Relaxed surfaces of GaCo4Fe (P3m1)

Miller indices refer to the conventional cell with roughly a = 4.0 Å, c = 4.9 Å. A slab's termination, or an adsorbate's site, needn't be the most stable one. Unless it was free, the lattice is the bulk crystal's, which may come from another functional.

A (10-12) slab (20 Co, 5 Fe and 5 Ga atoms, net moment 49.1 μB), relaxed in r2SCAN with the first 6 atoms held:
30
Lattice="4.0133 0 0 0 8.5172 0 0 0 22.2411" pbc="T T F"
Co 2.007 1.44 11.138
Co 0 2.852 11.127
Co 2.007 4.243 11.087
Ga 0 5.696 11.134
Fe 0 8.512 11.102
Co 2.007 7.129 11.154
Ga 0 2.805 6.953
Fe 0 5.676 7.098
Co 0 0.012 7.227
Co 2.007 1.362 7.151
Co 2.007 4.285 7.201
Co 2.007 7.106 7.192
Fe 2.007 2.813 9.075
Co 0 4.263 9.108
Co 2.007 5.678 9.089
Co 0 7.047 9.089
Ga 2.007 0.021 9.152
Co 0 1.481 9.161
Co 0 1.392 13.117
Ga 2.007 2.864 13.14
Fe 2.007 5.688 13.126
Co 0 7.17 13.132
Co 2.007 0.012 13.156
Co 0 4.28 13.152
Co 0 5.718 15.047
Co 2.007 7.052 15.042
Co 2.007 1.412 15.07
Fe 0 2.861 15.084
Co 2.007 4.351 15.111
Ga 0 8.511 15.327

A (10-12) slab with H added as an adsorbate (40 Co, 10 Fe, 10 Ga and 1 H atoms, net moment 98.8 μB), relaxed in r2SCAN with the first 36 atoms held:
61
Lattice="8.0266 0 0 0 8.5172 0 0 0 22.2411" pbc="T T F"
Ga 0 2.805 5.703
Ga 4.013 2.805 5.703
Fe 0 5.676 5.848
Fe 4.013 5.676 5.848
Co 2.007 1.362 5.901
Co 6.02 1.362 5.901
Co 2.007 7.106 5.942
Co 6.02 7.106 5.942
Co 0 0.012 5.977
Co 4.013 0.012 5.977
Co 2.007 4.285 5.951
Co 6.02 4.285 5.951
Fe 2.007 2.813 7.825
Fe 6.02 2.813 7.825
Co 2.007 5.678 7.839
Co 6.02 5.678 7.839
Co 0 7.047 7.839
Co 4.013 7.047 7.839
Ga 2.007 0.021 7.902
Ga 6.02 0.021 7.902
Co 0 1.481 7.911
Co 4.013 1.481 7.911
Co 0 4.263 7.858
Co 4.013 4.263 7.858
Co 2.007 4.243 9.837
Co 6.02 4.243 9.837
Co 2.007 1.44 9.888
Co 6.02 1.44 9.888
Co 0 2.852 9.877
Co 4.013 2.852 9.877
Ga 0 5.696 9.884
Ga 4.013 5.696 9.884
Co 2.007 7.129 9.904
Co 6.02 7.129 9.904
Fe 0 8.512 9.852
Fe 4.013 8.512 9.852
Co 2.008 0.021 11.919
Co 6.019 0.013 11.908
Co 0.001 1.396 11.865
Co 4.012 1.396 11.87
Ga 2.008 2.866 11.878
Ga 6.026 2.866 11.898
Co 0 4.281 11.905
Co 4.011 4.279 11.906
Fe 2.007 5.678 11.877
Fe 6.02 5.687 11.875
Co 0.003 7.168 11.88
Co 4.011 7.166 11.881
Co 1.997 1.435 13.842
Co 6.002 1.404 13.823
Fe 4.042 2.868 13.845
Co 4.021 5.723 13.799
Co 8.019 5.728 13.798
Co 2.009 7.042 13.787
Co 6.023 7.055 13.791
Fe 8.022 2.859 13.855
Co 1.996 4.344 13.892
Co 6.021 4.351 13.869
Ga 0.008 8.508 14.069
Ga 3.997 8.501 14.074
H 1.686 2.848 14.773

A (10-12) slab with H added as an adsorbate (40 Co, 10 Fe, 10 Ga and 1 H atoms, net moment 98.9 μB), relaxed in r2SCAN with the first 36 atoms held:
61
Lattice="8.0266 0 0 0 8.5172 0 0 0 22.2411" pbc="T T F"
Ga 0 8.511 5.664
Ga 4.013 8.511 5.664
Co 2.007 1.412 5.921
Co 6.02 1.412 5.921
Fe 0 2.861 5.907
Fe 4.013 2.861 5.907
Co 2.007 4.351 5.88
Co 6.02 4.351 5.88
Co 0 5.718 5.944
Co 4.013 5.718 5.944
Co 2.007 7.052 5.949
Co 6.02 7.052 5.949
Co 2.007 0.012 7.836
Co 6.02 0.012 7.836
Co 0 4.28 7.839
Co 4.013 4.28 7.839
Co 0 1.392 7.874
Co 4.013 1.392 7.874
Ga 2.007 2.864 7.851
Ga 6.02 2.864 7.851
Fe 2.007 5.688 7.865
Fe 6.02 5.688 7.865
Co 0 7.17 7.859
Co 4.013 7.17 7.859
Co 2.007 7.129 9.837
Co 6.02 7.129 9.837
Co 2.007 1.44 9.853
Co 6.02 1.44 9.853
Co 0 2.852 9.864
Co 4.013 2.852 9.864
Co 2.007 4.243 9.904
Co 6.02 4.243 9.904
Ga 0 5.696 9.857
Ga 4.013 5.696 9.857
Fe 0 8.512 9.889
Fe 4.013 8.512 9.889
Ga 2.007 0.02 11.834
Ga 6.026 0.019 11.84
Co 0.001 1.477 11.841
Co 4.01 1.48 11.832
Fe 2.006 2.81 11.923
Fe 6.02 2.817 11.914
Co 0.003 4.265 11.879
Co 4.011 4.265 11.88
Co 2.005 5.691 11.906
Co 6.018 5.681 11.894
Co 0 7.049 11.909
Co 4.01 7.049 11.9
Co 4.048 0.014 13.758
Co 8.013 0.013 13.819
Co 6.027 1.366 13.835
Co 2.009 4.289 13.793
Co 6.019 4.285 13.788
Co 2.015 7.11 13.82
Co 6.032 7.101 13.794
Co 2.01 1.359 13.855
Fe 4.014 5.674 13.888
Fe 8.024 5.664 13.89
Ga 0.006 2.823 14.031
Ga 4.009 2.809 14.029
H 1.435 8.492 14.766

A (10-12) slab with H added as an adsorbate (40 Co, 10 Fe, 10 Ga and 1 H atoms, net moment 98.9 μB), relaxed in r2SCAN with the first 36 atoms held:
61
Lattice="8.0266 0 0 0 8.5172 0 0 0 22.2411" pbc="T T F"
Ga 0 2.805 5.703
Ga 4.013 2.805 5.703
Fe 0 5.676 5.848
Fe 4.013 5.676 5.848
Co 2.007 1.362 5.901
Co 6.02 1.362 5.901
Co 2.007 7.106 5.942
Co 6.02 7.106 5.942
Co 0 0.012 5.977
Co 4.013 0.012 5.977
Co 2.007 4.285 5.951
Co 6.02 4.285 5.951
Fe 2.007 2.813 7.825
Fe 6.02 2.813 7.825
Co 2.007 5.678 7.839
Co 6.02 5.678 7.839
Co 0 7.047 7.839
Co 4.013 7.047 7.839
Ga 2.007 0.021 7.902
Ga 6.02 0.021 7.902
Co 0 1.481 7.911
Co 4.013 1.481 7.911
Co 0 4.263 7.858
Co 4.013 4.263 7.858
Co 2.007 4.243 9.837
Co 6.02 4.243 9.837
Co 2.007 1.44 9.888
Co 6.02 1.44 9.888
Co 0 2.852 9.877
Co 4.013 2.852 9.877
Ga 0 5.696 9.884
Ga 4.013 5.696 9.884
Co 2.007 7.129 9.904
Co 6.02 7.129 9.904
Fe 0 8.512 9.852
Fe 4.013 8.512 9.852
Co 2.009 0.011 11.905
Co 6.022 0.01 11.907
Co 0.004 1.397 11.875
Co 4.015 1.39 11.862
Ga 2.008 2.869 11.896
Ga 6.021 2.866 11.891
Co 0 4.281 11.889
Co 4.021 4.282 11.909
Fe 2.003 5.682 11.878
Fe 6.017 5.683 11.867
Co 4.016 7.17 11.879
Co 8.021 7.153 11.899
Co 1.989 1.406 13.814
Co 5.999 1.4 13.811
Fe 4.018 2.851 13.83
Co 0.025 5.722 13.832
Co 4.013 5.725 13.792
Co 2.006 7.05 13.791
Co 6.011 7.054 13.777
Fe 8.017 2.858 13.85
Co 2.031 4.343 13.879
Co 6.031 4.337 13.874
Ga 4.004 8.503 14.078
Ga 8.015 8.503 14.076
H 7.454 4.328 14.823

A (10-12) slab with S added as an adsorbate (40 Co, 10 Fe, 10 Ga and 1 S atoms, net moment 99.2 μB), relaxed in r2SCAN with the first 36 atoms held:
61
Lattice="8.0266 0 0 0 8.5172 0 0 0 22.2411" pbc="T T F"
Ga 0 2.805 5.703
Ga 4.013 2.805 5.703
Fe 0 5.676 5.848
Fe 4.013 5.676 5.848
Co 2.007 1.362 5.901
Co 6.02 1.362 5.901
Co 2.007 7.106 5.942
Co 6.02 7.106 5.942
Co 0 0.012 5.977
Co 4.013 0.012 5.977
Co 2.007 4.285 5.951
Co 6.02 4.285 5.951
Fe 2.007 2.813 7.825
Fe 6.02 2.813 7.825
Co 2.007 5.678 7.839
Co 6.02 5.678 7.839
Co 0 7.047 7.839
Co 4.013 7.047 7.839
Ga 2.007 0.021 7.902
Ga 6.02 0.021 7.902
Co 0 1.481 7.911
Co 4.013 1.481 7.911
Co 0 4.263 7.858
Co 4.013 4.263 7.858
Co 2.007 4.243 9.837
Co 6.02 4.243 9.837
Co 2.007 1.44 9.888
Co 6.02 1.44 9.888
Co 0 2.852 9.877
Co 4.013 2.852 9.877
Ga 0 5.696 9.884
Ga 4.013 5.696 9.884
Co 2.007 7.129 9.904
Co 6.02 7.129 9.904
Fe 0 8.512 9.852
Fe 4.013 8.512 9.852
Fe 2.006 5.69 11.85
Co 2.005 0.022 11.886
Co 6.019 0.016 11.896
Co 4.012 1.403 11.881
Co 8.025 1.403 11.881
Ga 2.005 2.869 11.892
Ga 6.019 2.874 11.911
Co 0.006 4.277 11.922
Co 4.005 4.276 11.922
Fe 6.019 5.679 11.868
Co 4.012 7.168 11.872
Co 8.026 7.167 11.872
Co 2.004 1.367 13.821
Co 6.018 1.416 13.824
Co 4.026 5.744 13.788
Co 8.009 5.743 13.789
Co 6.017 7.044 13.787
Co 2.003 7.062 13.758
Fe 0.004 2.871 13.931
Fe 4.004 2.871 13.931
Co 2.006 4.418 13.902
Co 6.019 4.355 13.871
Ga 4.024 8.491 14.055
Ga 8.01 8.491 14.055
S 2.004 2.852 15.445

A (10-12) slab with S added as an adsorbate (40 Co, 10 Fe, 10 Ga and 1 S atoms, net moment 99.3 μB), relaxed in r2SCAN with the first 36 atoms held:
61
Lattice="8.0266 0 0 0 8.5172 0 0 0 22.2411" pbc="T T F"
Ga 0 2.805 5.703
Ga 4.013 2.805 5.703
Fe 0 5.676 5.848
Fe 4.013 5.676 5.848
Co 2.007 1.362 5.901
Co 6.02 1.362 5.901
Co 2.007 7.106 5.942
Co 6.02 7.106 5.942
Co 0 0.012 5.977
Co 4.013 0.012 5.977
Co 2.007 4.285 5.951
Co 6.02 4.285 5.951
Fe 2.007 2.813 7.825
Fe 6.02 2.813 7.825
Co 2.007 5.678 7.839
Co 6.02 5.678 7.839
Co 0 7.047 7.839
Co 4.013 7.047 7.839
Ga 2.007 0.021 7.902
Ga 6.02 0.021 7.902
Co 0 1.481 7.911
Co 4.013 1.481 7.911
Co 0 4.263 7.858
Co 4.013 4.263 7.858
Co 2.007 4.243 9.837
Co 6.02 4.243 9.837
Co 2.007 1.44 9.888
Co 6.02 1.44 9.888
Co 0 2.852 9.877
Co 4.013 2.852 9.877
Ga 0 5.696 9.884
Ga 4.013 5.696 9.884
Co 2.007 7.129 9.904
Co 6.02 7.129 9.904
Fe 0 8.512 9.852
Fe 4.013 8.512 9.852
Co 0 1.388 11.843
Co 2.015 0.011 11.884
Co 6.011 0.011 11.884
Co 4.013 1.397 11.864
Ga 1.997 2.878 11.908
Ga 6.029 2.878 11.908
Co 0 4.292 11.908
Co 4.013 4.277 11.933
Fe 2.012 5.676 11.891
Fe 6.015 5.676 11.891
Co 0 7.165 11.88
Co 4.013 7.17 11.878
Co 2.026 1.376 13.798
Co 6 1.376 13.798
Fe 0 2.746 13.833
Fe 4.013 2.842 13.837
Co 4.013 5.728 13.799
Co 0 5.862 13.824
Co 2.013 7.078 13.781
Co 6.014 7.078 13.781
Co 1.97 4.328 13.944
Co 6.057 4.328 13.944
Ga 0 0.012 14.058
Ga 4.013 8.497 14.095
S 0 4.333 15.418

A (10-12) slab (40 Co, 10 Fe and 10 Ga atoms, net moment 99.1 μB), relaxed in r2SCAN with the first 36 atoms held:
60
Lattice="8.0266 0 0 0 8.5172 0 0 0 22.2411" pbc="T T F"
Ga 0 2.805 5.703
Ga 4.013 2.805 5.703
Fe 0 5.676 5.848
Fe 4.013 5.676 5.848
Co 2.007 1.362 5.901
Co 6.02 1.362 5.901
Co 2.007 7.106 5.942
Co 6.02 7.106 5.942
Co 0 0.012 5.977
Co 4.013 0.012 5.977
Co 2.007 4.285 5.951
Co 6.02 4.285 5.951
Fe 2.007 2.813 7.825
Fe 6.02 2.813 7.825
Co 2.007 5.678 7.839
Co 6.02 5.678 7.839
Co 0 7.047 7.839
Co 4.013 7.047 7.839
Ga 2.007 0.021 7.902
Ga 6.02 0.021 7.902
Co 0 1.481 7.911
Co 4.013 1.481 7.911
Co 0 4.263 7.858
Co 4.013 4.263 7.858
Co 2.007 4.243 9.837
Co 6.02 4.243 9.837
Co 2.007 1.44 9.888
Co 6.02 1.44 9.888
Co 0 2.852 9.877
Co 4.013 2.852 9.877
Ga 0 5.696 9.884
Ga 4.013 5.696 9.884
Co 2.007 7.129 9.904
Co 6.02 7.129 9.904
Fe 0 8.512 9.852
Fe 4.013 8.512 9.852
Co 2.006 0.013 11.903
Co 6.019 0.013 11.905
Co 4.013 1.393 11.872
Co 8.025 1.393 11.872
Ga 2.006 2.87 11.895
Ga 6.019 2.871 11.893
Co 0 4.282 11.905
Co 4.012 4.282 11.905
Fe 2.006 5.688 11.875
Fe 6.019 5.687 11.875
Co -0.001 7.17 11.884
Co 4.013 7.17 11.884
Co 2.005 1.406 13.818
Co 6.019 1.413 13.819
Fe 0 2.863 13.838
Fe 4.01 2.863 13.838
Co 4.012 5.722 13.798
Co 8.025 5.722 13.798
Co 2.005 7.056 13.797
Co 6.019 7.052 13.797
Co 2.005 4.36 13.867
Co 6.019 4.356 13.866
Ga 4.015 8.506 14.079
Ga 8.022 8.505 14.079
